Relaxed structures: amorphous Si83Mg10Al7 oxide

A learned potential made each cell by melting and quenching, and DFT then relaxed it at 0 K.

A cell of the glass, with its volume free (Al4Mg3O65Si28), relaxed in r2SCAN+rVV10:
100
Lattice="11.5539 0 0 0 11.5539 0 0 0 11.5539" pbc="T T T"
O 5.269 1.513 0.057
O 6.226 4.58 0.066
O 3.784 5.366 0.1
O 7.586 0.119 0.222
O 3.599 10.641 0.286
Si 7.379 7.72 0.52
Si 7.74 4.852 0.624
O 1.257 5.809 0.67
Si 2.715 6.425 0.678
Mg 4.765 3.334 0.865
O 9.662 10.278 1.026
Al 4.195 0.554 1.184
O 3.054 1.906 1.266
O 0.468 9.055 1.288
O 7.305 9.15 1.258
Si 8.104 10.568 1.284
Mg 2.325 9.4 1.422
O 8.213 3.643 1.519
O 7.762 6.337 1.466
O 0.967 3.494 1.71
Si 0.524 5.043 1.915
O 10.546 5.281 1.889
Si 10.657 9.368 1.993
O 3.238 6.894 2.158
Si 1.839 2.288 2.284
O 5.289 0.174 2.404
O 0.915 1.03 2.612
Mg 9.368 6.421 2.74
O 9.826 8.241 2.741
O 4.946 3.381 2.785
O 8.027 11.268 2.796
O 9.827 1.97 2.951
Si 8.616 3.032 2.967
O 2.211 10.345 3.066
O 10.944 10.664 3.179
O 1.284 5.642 3.278
Al 6.553 0.73 3.39
Al 9.589 0.333 3.52
O 7.333 2.275 3.523
Si 0.985 11.222 3.489
Si 2.736 6.285 3.598
O 2.508 2.765 3.693
Si 3.906 3.52 3.94
O 8.97 4.448 3.86
O 3.644 5.098 4.287
O 2.864 7.577 4.568
O 6.017 0.586 5.031
O 0.887 0.034 5.067
O 9.272 0.29 5.216
Si 9.563 4.343 5.383
O 11.136 4.714 5.458
O 4.226 2.741 5.554
O 9.258 2.863 5.852
Si 5.243 1.345 6.132
Si 2.685 7.472 6.172
O 1.796 3.629 6.348
O 8.778 5.392 6.308
O 1.669 6.215 6.28
Si 9.463 1.356 6.381
Si 0.792 4.893 6.504
Si 0.445 0.068 6.605
O 1.982 8.77 6.828
O 4.226 0.337 6.882
O 10.981 1.263 6.934
Si 3.293 3.406 6.875
O 4.092 7.236 6.934
O 6.387 5.85 7.083
O 11.365 10.212 7.13
O 6.051 2.183 7.241
O 4.04 4.71 7.302
O 1.71 0.296 7.548
O 8.456 1.247 7.64
Si 7.822 5.328 7.61
Si 4.891 6.03 7.67
O 11.355 7.663 7.838
Si 0.672 9.027 7.773
Si 3.146 0.743 8.021
O 0.246 5.041 8.037
O 3.264 2.364 8.089
Si 7.34 2.254 8.222
O 7.753 3.827 8.252
O 8.457 6.343 8.694
Si 0.279 6.458 8.832
O 4.971 6.143 9.243
O 1.842 6.819 9.283
O 1.214 9.286 9.318
O 3.398 0.136 9.467
O 3.761 9.065 9.619
O 6.989 1.7 9.694
Si 2.359 8.264 9.888
O 10.778 6.436 10.044
Si 9.165 6.411 10.147
O 5.716 10.876 10.204
Si 4.137 10.508 10.285
Si 6.419 0.683 10.808
O 8.72 5.065 10.925
Al 5.27 5.915 10.893
O 8.585 7.695 10.965
O 5.944 7.379 11.487
O 2.609 7.903 11.481
